Relaxed structures: P-6m2 NbN(10-12) on P4132 Mo3Al2C(100)

5 cells of NbN(10-12) on 2 of Mo3Al2C(100), with [4-2-2-3] along [010]; the film is strained by +4.5% and +3.9% in the plane and −1.8% along its normal. The learned potential PET-MAD placed the film on the substrate, for up to three pairs of terminations. DFT then relaxed up to 6 Å on each side of the interface, with the rest of the substrate held and the rest of the film rigid, and the same atoms of each slab alone.

The interface (28 Al, 14 C, 42 Mo, 50 N and 50 Nb atoms), relaxed in r2SCAN+rVV10:
184
Lattice="6.8465 0 0 0 13.6929 0 0 0 38.4" pbc="T T F"
Al 2.289 1.861 7.15
Al 2.289 8.708 7.15
Mo 6.739 0.859 7.493
Mo 6.739 7.706 7.493
Al 4.651 5.839 7.841
Al 4.651 12.685 7.841
Mo 0.247 4.286 7.986
Mo 0.247 11.133 7.986
C 5.948 2.663 8.253
C 5.948 9.51 8.253
Al 2.976 3.885 8.641
Mo 1.985 6.47 8.634
Al 2.976 10.732 8.641
Mo 1.985 13.317 8.634
Mo 4.394 1.456 8.961
Mo 4.394 8.302 8.961
Mo 0.742 2.014 9.631
Mo 0.742 8.86 9.631
Al 6.348 6.327 9.73
Al 6.348 13.174 9.73
C 2.567 0.933 10.075
Mo 5.465 3.733 10.11
C 2.567 7.78 10.075
Mo 5.465 10.579 10.11
Al 1.282 4.637 10.502
Al 1.282 11.483 10.502
Mo 3.78 6.05 10.667
Mo 3.78 12.896 10.667
Mo 3.1 2.554 11.282
Mo 3.1 9.4 11.282
Al 5.604 1.244 11.435
Al 5.604 8.091 11.435
Mo 1.384 0.321 11.814
C 4.258 4.28 11.792
Mo 1.384 7.167 11.814
C 4.258 11.127 11.792
Al 0.454 2.965 12.228
Al 0.454 9.811 12.228
Mo 5.954 5.47 12.373
Mo 5.954 12.317 12.373
Mo 2.567 4.803 12.991
Mo 2.567 11.649 12.991
Al 3.881 0.457 13.117
Al 3.881 7.304 13.117
Mo 4.809 3.077 13.468
C 0.818 5.98 13.509
Mo 4.821 9.967 13.56
C 0.886 12.84 13.568
Al 2.191 9.048 13.903
Al 2.228 2.244 13.969
Mo 6.477 0.832 14.059
Mo 6.602 7.781 14.067
Mo 0.27 4.173 14.594
Mo 0.36 11.037 14.68
Al 4.644 5.616 14.884
Al 4.632 12.475 14.851
Mo 2.058 6.651 15.09
C 5.934 2.483 15.206
C 6.054 9.381 15.336
Mo 1.961 13.382 15.383
Al 2.935 10.762 15.61
Mo 4.321 8.271 15.709
Mo 4.113 1.436 15.829
Al 2.6 4.13 15.887
Mo 0.94 2.009 16.31
Al 6.688 5.964 16.538
Al 6.292 13.238 16.596
Mo 5.125 3.707 16.672
C 2.52 7.759 16.809
Mo 0.486 8.466 16.867
Mo 5.408 10.689 16.874
C 2.675 0.855 17.251
Al 1.119 11.329 17.334
Mo 3.697 12.536 17.512
Mo 4.38 6.483 17.648
C 3.498 4.678 17.844
Mo 2.97 9.389 17.987
Al 5.809 1.632 18.178
Al 0.365 3.961 18.16
Mo 1.908 6.21 18.176
Mo 2.686 2.879 18.253
Mo 1.192 0.189 18.451
Al 5.34 8.776 18.634
C 4.327 10.893 18.948
Nb 6.453 6.465 19.537
Nb 3.593 0.859 19.619
Nb 4.891 3.918 19.589
Nb 0.98 9.288 19.64
Nb 2.353 11.769 19.735
N 3.015 3.006 20.427
N 1.653 0.212 20.512
N 5.82 8.511 20.493
N 4.485 5.789 20.555
N 0.369 11.177 20.58
Nb 2.511 6.763 20.74
Nb 5.234 12.17 20.675
Nb 6.562 1.309 20.779
Nb 1.098 4.036 20.758
Nb 3.814 9.532 20.817
N 4.482 0.6 21.609
N 5.845 3.36 21.591
N 0.401 6.075 21.593
N 1.747 8.799 21.61
N 3.173 11.537 21.687
Nb 2.429 1.618 22.041
Nb 5.195 7.107 22.05
Nb 3.809 4.375 22.056
Nb 6.556 9.834 22.081
Nb 1.05 12.558 22.087
N 5.861 11.89 22.849
N 0.392 0.938 22.871
N 1.763 3.668 22.855
N 3.143 6.402 22.872
N 4.505 9.139 22.893
Nb 5.207 1.957 23.243
Nb 6.584 4.684 23.244
Nb 1.116 7.407 23.247
Nb 3.864 12.902 23.246
Nb 2.487 10.145 23.276
N 3.181 1.25 24.074
N 4.549 3.987 24.078
N 5.923 6.726 24.078
N 0.445 9.46 24.091
N 1.822 12.203 24.093
Nb 1.113 2.285 24.499
Nb 2.484 5.019 24.501
Nb 3.858 7.754 24.506
Nb 5.227 10.498 24.507
Nb 6.589 13.245 24.506
N 5.931 1.589 25.317
N 0.454 4.328 25.317
N 1.823 7.066 25.317
N 3.192 9.805 25.317
N 4.562 12.544 25.317
Nb 3.882 2.614 25.723
Nb 5.251 5.352 25.723
Nb 6.62 8.091 25.723
Nb 1.143 10.83 25.723
Nb 2.512 13.568 25.723
N 1.868 1.909 26.509
N 3.238 4.648 26.509
N 4.607 7.386 26.509
N 5.976 10.125 26.509
N 0.499 12.863 26.509
Nb 5.258 0.215 26.969
Nb 6.628 2.953 26.969
Nb 1.15 5.692 26.969
Nb 2.52 8.431 26.969
Nb 3.889 11.169 26.969
N 4.604 2.254 27.809
N 5.973 4.993 27.809
N 0.496 7.731 27.809
N 1.866 10.47 27.809
N 3.235 13.209 27.809
Nb 1.203 0.531 28.153
Nb 2.572 3.27 28.153
Nb 3.941 6.008 28.153
Nb 5.311 8.747 28.153
Nb 6.68 11.486 28.153
N 0.575 2.559 28.89
N 1.944 5.298 28.89
N 3.313 8.036 28.89
N 4.683 10.775 28.89
N 6.052 13.513 28.89
Nb 3.863 0.91 29.543
Nb 5.233 3.648 29.543
Nb 6.602 6.387 29.543
Nb 1.125 9.125 29.543
Nb 2.494 11.864 29.543
N 1.875 0.193 30.128
N 3.244 2.931 30.128
N 4.613 5.67 30.128
N 5.982 8.408 30.128
N 0.505 11.147 30.128
Nb 6.741 1.185 30.587
Nb 1.264 3.923 30.587
Nb 2.633 6.662 30.587
Nb 4.002 9.401 30.587
Nb 5.371 12.139 30.587
N 5.151 0.269 31.271
N 6.52 3.007 31.271
N 1.043 5.746 31.271
N 2.412 8.485 31.271
N 3.782 11.223 31.271

The strained slab of P-6m2 NbN(10-12) alone (50 N and 50 Nb atoms), relaxed in r2SCAN+rVV10:
100
Lattice="6.8465 0 0 0 13.6929 0 0 0 25.6" pbc="T T F"
Nb 3.801 0.726 7.017
Nb 5.171 3.465 7.017
Nb 6.54 6.203 7.017
Nb 1.062 8.941 7.017
Nb 2.432 11.68 7.017
N 1.781 0.03 7.805
N 3.15 2.769 7.805
N 4.52 5.507 7.805
N 5.889 8.246 7.805
N 0.411 10.985 7.805
Nb 6.556 1.074 8.077
Nb 1.079 3.813 8.077
Nb 2.448 6.551 8.077
Nb 3.817 9.29 8.077
Nb 5.186 12.029 8.077
N 4.477 0.397 8.937
N 5.846 3.136 8.937
N 0.369 5.874 8.937
N 1.738 8.613 8.937
N 3.108 11.352 8.937
Nb 2.443 1.414 9.345
Nb 3.813 4.153 9.345
Nb 5.182 6.891 9.345
Nb 6.551 9.63 9.345
Nb 1.074 12.369 9.345
N 0.388 0.732 10.163
N 1.757 3.47 10.163
N 3.126 6.209 10.163
N 4.495 8.948 10.163
N 5.865 11.686 10.163
Nb 5.224 1.736 10.569
Nb 6.593 4.475 10.57
Nb 1.116 7.213 10.57
Nb 2.485 9.952 10.569
Nb 3.854 12.691 10.569
N 3.18 1.048 11.391
N 4.549 3.786 11.391
N 5.919 6.525 11.391
N 0.442 9.264 11.391
N 1.811 12.002 11.391
Nb 1.115 2.08 11.803
Nb 2.485 4.819 11.803
Nb 3.854 7.557 11.803
Nb 5.223 10.296 11.803
Nb 6.593 13.034 11.803
N 5.928 1.387 12.623
N 0.45 4.125 12.623
N 1.82 6.864 12.623
N 3.189 9.602 12.623
N 4.558 12.341 12.623
Nb 3.878 2.411 13.029
Nb 5.248 5.15 13.029
Nb 6.617 7.888 13.029
Nb 1.14 10.627 13.029
Nb 2.509 13.366 13.029
N 1.865 1.706 13.815
N 3.234 4.445 13.815
N 4.604 7.184 13.815
N 5.973 9.922 13.815
N 0.496 12.661 13.815
Nb 5.255 0.012 14.275
Nb 6.624 2.751 14.275
Nb 1.147 5.489 14.275
Nb 2.516 8.228 14.275
Nb 3.886 10.966 14.275
N 4.601 2.051 15.115
N 5.97 4.79 15.115
N 0.493 7.529 15.115
N 1.862 10.267 15.115
N 3.232 13.006 15.115
Nb 1.199 0.329 15.459
Nb 2.569 3.067 15.459
Nb 3.938 5.806 15.459
Nb 5.307 8.544 15.459
Nb 6.677 11.283 15.459
N 0.572 2.356 16.196
N 1.941 5.095 16.196
N 3.31 7.834 16.196
N 4.679 10.572 16.196
N 6.049 13.311 16.196
Nb 3.86 0.707 16.849
Nb 5.229 3.446 16.849
Nb 6.599 6.184 16.849
Nb 1.121 8.923 16.849
Nb 2.491 11.661 16.849
N 3.24 2.729 17.434
N 4.61 5.467 17.434
N 5.979 8.206 17.434
N 0.502 10.944 17.434
N 1.871 13.683 17.434
Nb 6.737 0.982 17.893
Nb 1.26 3.721 17.893
Nb 2.63 6.459 17.893
Nb 3.999 9.198 17.893
Nb 5.368 11.937 17.893
N 5.148 0.066 18.577
N 6.517 2.805 18.577
N 1.04 5.543 18.577
N 2.409 8.282 18.577
N 3.778 11.021 18.577

The interface (28 Al, 14 C, 42 Mo, 50 N and 50 Nb atoms), relaxed in r2SCAN+rVV10:
184
Lattice="6.8465 0 0 0 13.6929 0 0 0 38.4" pbc="T T F"
Al 5.692 1.255 7.243
Al 5.692 8.102 7.243
Mo 3.247 2.55 7.28
Mo 3.247 9.397 7.28
C 4.316 4.152 7.579
C 4.316 10.998 7.579
Al 0.597 3.223 7.838
Al 0.597 10.07 7.838
Mo 1.369 0.498 7.966
Mo 1.369 7.345 7.966
Mo 5.711 5.453 8.195
Mo 5.711 12.3 8.195
Mo 2.709 4.857 8.784
Mo 2.709 11.704 8.784
Al 3.886 0.49 8.894
Al 3.886 7.337 8.894
C 0.84 5.828 9.124
C 0.84 12.675 9.124
Mo 4.859 3.079 9.43
Mo 4.859 9.926 9.43
Al 2.159 2.248 9.746
Al 2.159 9.094 9.746
Mo 6.521 0.754 9.907
Mo 6.521 7.6 9.907
Mo 0.316 4.384 10.492
Mo 0.316 11.23 10.492
Al 4.653 5.633 10.632
Al 4.653 12.48 10.632
C 6.094 2.552 11.002
Mo 2.025 6.55 11.021
C 6.094 9.398 11.002
Mo 2.025 13.397 11.021
Al 2.97 3.92 11.427
Al 2.97 10.767 11.427
Mo 4.305 1.396 11.595
Mo 4.305 8.243 11.595
Mo 0.875 2.062 12.208
Mo 0.875 8.909 12.208
Al 6.389 6.389 12.326
Al 6.389 13.236 12.326
C 2.567 0.856 12.725
Mo 5.467 3.755 12.725
C 2.567 7.702 12.725
Mo 5.467 10.602 12.725
Al 1.244 4.697 13.112
Al 1.252 11.52 13.134
Mo 3.771 6.017 13.284
Mo 3.795 12.889 13.279
Mo 3.083 2.57 13.918
Mo 3.155 9.394 13.94
Al 5.584 1.238 14.055
Al 5.67 8.087 14.078
Mo 1.386 0.303 14.421
C 4.268 4.316 14.463
Mo 1.417 7.174 14.508
C 4.28 11.209 14.453
Al 0.458 2.962 14.795
Al 0.563 9.745 14.836
Mo 6.075 5.455 14.993
Mo 6.111 12.29 14.991
Mo 2.445 4.802 15.536
Mo 2.476 11.694 15.583
Al 3.933 0.348 15.813
Al 3.974 7.324 15.764
Mo 4.896 9.993 15.992
Mo 4.777 3.09 16.14
C 0.685 6.028 16.309
C 0.828 12.87 16.287
Al 2.129 2.141 16.513
Mo 6.586 1.002 16.595
Al 2.4 9.087 16.62
Mo 6.683 8.026 16.996
Mo 0.479 10.789 17.182
Mo 0.264 4.08 17.273
Al 4.906 5.69 17.495
Mo 2.114 6.606 17.614
Al 5.169 12.48 17.797
C 5.912 2.384 17.919
Al 2.832 4.019 18.086
Mo 1.773 13.44 18.101
Mo 3.973 1.407 18.231
Mo 4.444 8.364 18.339
Al 3.097 10.93 18.345
C 6.528 9.484 18.676
Nb 1.752 8.771 19.403
Nb 6.37 0.806 19.466
Nb 5.114 3.579 19.481
Nb 0.547 11.526 19.595
Nb 3.502 6.098 19.747
N 1.361 13.545 20.326
N 4.026 8.112 20.431
N 2.568 10.796 20.378
N 6.8 2.618 20.559
N 5.426 5.356 20.604
Nb 4.572 11.904 20.645
Nb 3.29 0.866 20.709
Nb 1.913 3.537 20.703
Nb 0.469 6.261 20.657
Nb 5.946 9.065 20.709
N 5.352 0.206 21.532
N 1.185 8.4 21.5
N 3.995 2.948 21.583
N 2.514 5.628 21.575
N 6.622 11.131 21.582
Nb 3.23 9.446 21.945
Nb 0.559 1.194 22.008
Nb 1.898 12.156 21.973
Nb 6.041 3.939 22.06
Nb 4.684 6.719 22.066
N 2.578 0.521 22.821
N 1.237 3.258 22.822
N 6.718 6.022 22.819
N 5.302 8.752 22.843
N 3.918 11.469 22.765
Nb 4.61 1.536 23.189
Nb 3.238 4.262 23.193
Nb 1.85 7.017 23.175
Nb 0.473 9.754 23.188
Nb 5.964 12.496 23.175
N 6.643 0.836 24.021
N 5.267 3.577 24.041
N 3.89 6.322 24.036
N 2.515 9.061 23.999
N 1.15 11.797 24.011
Nb 1.866 1.871 24.449
Nb 4.578 10.094 24.431
Nb 3.221 12.828 24.433
Nb 0.503 4.621 24.459
Nb 5.974 7.366 24.46
N 3.889 1.184 25.256
N 2.52 3.922 25.256
N 1.15 6.661 25.256
N 6.628 9.4 25.256
N 5.258 12.138 25.256
Nb 5.938 2.208 25.662
Nb 4.569 4.947 25.662
Nb 3.2 7.686 25.662
Nb 1.83 10.424 25.662
Nb 0.461 13.163 25.662
N 1.105 1.504 26.448
N 6.582 4.242 26.448
N 5.213 6.981 26.448
N 3.844 9.72 26.448
N 2.474 12.458 26.448
Nb 3.192 2.548 26.908
Nb 1.823 5.287 26.908
Nb 0.454 8.025 26.908
Nb 5.931 10.764 26.908
Nb 4.561 13.502 26.908
N 5.216 1.849 27.748
N 3.846 4.587 27.748
N 2.477 7.326 27.748
N 1.108 10.065 27.748
N 6.585 12.803 27.748
Nb 1.771 0.126 28.092
Nb 0.401 2.864 28.092
Nb 5.879 5.603 28.092
Nb 4.509 8.342 28.092
Nb 3.14 11.08 28.092
N 2.399 2.154 28.829
N 1.029 4.892 28.829
N 6.507 7.631 28.829
N 5.137 10.369 28.829
N 3.768 13.108 28.829
Nb 5.957 0.504 29.482
Nb 4.587 3.243 29.482
Nb 3.218 5.981 29.482
Nb 1.849 8.72 29.482
Nb 0.479 11.458 29.482
N 6.576 2.526 30.067
N 5.207 5.264 30.067
N 3.838 8.003 30.067
N 2.468 10.742 30.067
N 1.099 13.48 30.067
Nb 3.079 0.779 30.526
Nb 1.71 3.518 30.526
Nb 0.341 6.257 30.526
Nb 5.818 8.995 30.526
Nb 4.449 11.734 30.526
N 3.3 2.602 31.21
N 1.93 5.341 31.21
N 0.561 8.079 31.21
N 6.038 10.818 31.21
N 4.669 13.556 31.21

The interface (28 Al, 14 C, 42 Mo, 50 N and 50 Nb atoms), relaxed in r2SCAN+rVV10:
184
Lattice="6.8465 0 0 0 13.6929 0 0 0 38.4" pbc="T T F"
C 4.33 4.23 7.237
C 4.33 11.076 7.237
Mo 1.5 0.388 7.447
Al 0.253 2.833 7.425
Mo 1.5 7.235 7.447
Al 0.253 9.68 7.425
Mo 5.888 5.295 7.699
Mo 5.888 12.141 7.699
Mo 2.732 4.867 8.198
Mo 2.732 11.713 8.198
Al 4.029 0.559 8.261
Al 4.029 7.405 8.261
C 0.856 5.922 8.728
C 0.856 12.769 8.728
Mo 4.791 3.133 8.998
Mo 4.791 9.979 8.998
Al 2.182 2.234 9.138
Al 2.182 9.081 9.138
Mo 6.521 0.841 9.305
Mo 6.521 7.688 9.305
Mo 0.34 4.337 9.949
Mo 0.34 11.183 9.949
Al 4.65 5.666 10.091
Al 4.65 12.513 10.091
C 6.063 2.545 10.527
Mo 2.036 6.544 10.478
C 6.063 9.392 10.527
Mo 2.036 13.391 10.478
Al 2.956 3.916 10.88
Al 2.956 10.763 10.88
Mo 4.283 1.361 11.069
Mo 4.283 8.207 11.069
Mo 0.88 2.046 11.673
Mo 0.88 8.893 11.673
Al 6.393 6.389 11.801
Al 6.393 13.235 11.801
C 2.566 0.843 12.201
Mo 5.467 3.761 12.181
C 2.566 7.689 12.201
Mo 5.467 10.608 12.181
Al 1.254 4.678 12.587
Al 1.254 11.524 12.587
Mo 3.755 5.991 12.712
Mo 3.755 12.837 12.712
Mo 3.07 2.611 13.358
Mo 3.119 9.436 13.389
Al 5.601 1.272 13.473
Al 5.61 8.083 13.547
Mo 1.357 7.123 13.821
C 4.269 4.379 13.909
C 4.319 11.12 13.947
Mo 1.436 0.321 13.968
Al 0.47 2.977 14.281
Al 0.525 9.755 14.326
Mo 6.058 12.273 14.406
Mo 6.065 5.481 14.47
Mo 2.504 4.844 15.117
Mo 2.54 11.629 15.093
Al 3.904 0.399 15.172
Al 3.892 7.306 15.278
Mo 4.781 3.121 15.473
Mo 4.934 9.885 15.594
C 0.999 6.179 15.71
C 0.825 12.743 15.692
Mo 6.511 0.823 15.979
Al 2.203 2.14 16.014
Al 2.32 9.175 16.083
Mo 6.529 7.683 16.26
Mo 0.29 4.414 16.796
Mo 0.286 10.906 16.826
Al 4.525 12.223 16.946
C 6.038 2.585 17.015
Al 4.736 5.756 17.115
Mo 2.074 13.445 17.177
Mo 2.077 6.46 17.598
C 5.935 9.23 17.623
Mo 4.42 1.268 17.655
Al 2.882 3.903 17.694
Mo 4.002 8.314 18.018
Al 6.474 13.181 18.292
Mo 1.144 8.861 18.356
Al 2.742 10.896 18.364
Mo 0.559 2.133 18.453
Al 5.276 3.607 18.623
Nb 6.233 7.213 19.165
Nb 5.45 10.481 19.363
Nb 1.154 4.734 19.582
Nb 4.047 13.024 19.601
Nb 2.871 1.994 19.681
N 4.648 8.309 20.232
N 3.381 11.038 20.406
N 0.772 2.726 20.505
N 6.148 5.528 20.491
N 2.183 0.085 20.602
Nb 2.699 7.358 20.612
Nb 5.654 1.786 20.727
Nb 4.128 4.611 20.765
Nb 1.415 10 20.751
Nb 0.203 12.798 20.786
N 2.056 5.25 21.543
N 6.233 10.701 21.501
N 4.921 13.462 21.59
N 3.533 2.532 21.651
N 0.77 7.983 21.663
Nb 4.17 9.691 21.921
Nb 0.048 4.194 22.028
Nb 5.529 6.981 21.951
Nb 2.846 12.404 22.041
Nb 1.492 1.455 22.067
N 6.253 2.158 22.842
N 4.866 4.911 22.822
N 3.496 7.655 22.766
N 2.154 10.36 22.832
N 0.792 13.108 22.865
Nb 4.256 1.151 23.227
Nb 2.845 3.901 23.218
Nb 1.474 6.643 23.187
Nb 0.097 9.348 23.194
Nb 5.606 12.086 23.197
N 0.81 4.579 24.038
N 6.284 7.321 24.01
N 4.915 10.048 24.005
N 3.581 12.788 24.048
N 2.203 1.842 24.063
Nb 4.23 6.3 24.437
Nb 2.874 9.026 24.439
Nb 0.126 0.803 24.473
Nb 5.599 3.553 24.465
Nb 1.497 11.746 24.464
N 4.94 1.501 25.27
N 3.57 4.24 25.27
N 2.201 6.978 25.27
N 0.832 9.717 25.27
N 6.309 12.455 25.27
Nb 2.89 0.476 25.676
Nb 1.521 3.215 25.676
Nb 0.152 5.954 25.676
Nb 5.629 8.692 25.676
Nb 4.26 11.431 25.676
N 0.877 1.181 26.462
N 6.354 3.92 26.462
N 4.985 6.658 26.462
N 3.616 9.397 26.462
N 2.246 12.136 26.462
Nb 5.636 0.137 26.922
Nb 4.267 2.876 26.922
Nb 2.898 5.614 26.922
Nb 1.528 8.353 26.922
Nb 0.159 11.091 26.922
N 3.613 0.836 27.762
N 2.244 3.575 27.762
N 0.874 6.313 27.762
N 6.351 9.052 27.762
N 4.982 11.79 27.762
Nb 0.211 2.559 28.106
Nb 5.689 5.298 28.106
Nb 4.319 8.036 28.106
Nb 2.95 10.775 28.106
Nb 1.581 13.513 28.106
N 6.43 0.531 28.843
N 5.061 3.27 28.843
N 3.691 6.008 28.843
N 2.322 8.747 28.843
N 0.953 11.486 28.843
Nb 2.872 2.181 29.495
Nb 1.503 4.919 29.495
Nb 0.133 7.658 29.495
Nb 5.611 10.396 29.495
Nb 4.241 13.135 29.495
N 2.252 0.159 30.081
N 0.883 2.898 30.081
N 6.36 5.636 30.081
N 4.991 8.375 30.081
N 3.622 11.113 30.081
Nb 5.749 1.905 30.54
Nb 4.38 4.644 30.54
Nb 3.011 7.383 30.54
Nb 1.641 10.121 30.54
Nb 0.272 12.86 30.54
N 5.529 0.083 31.224
N 4.16 2.821 31.224
N 2.79 5.56 31.224
N 1.421 8.299 31.224
N 0.052 11.037 31.224
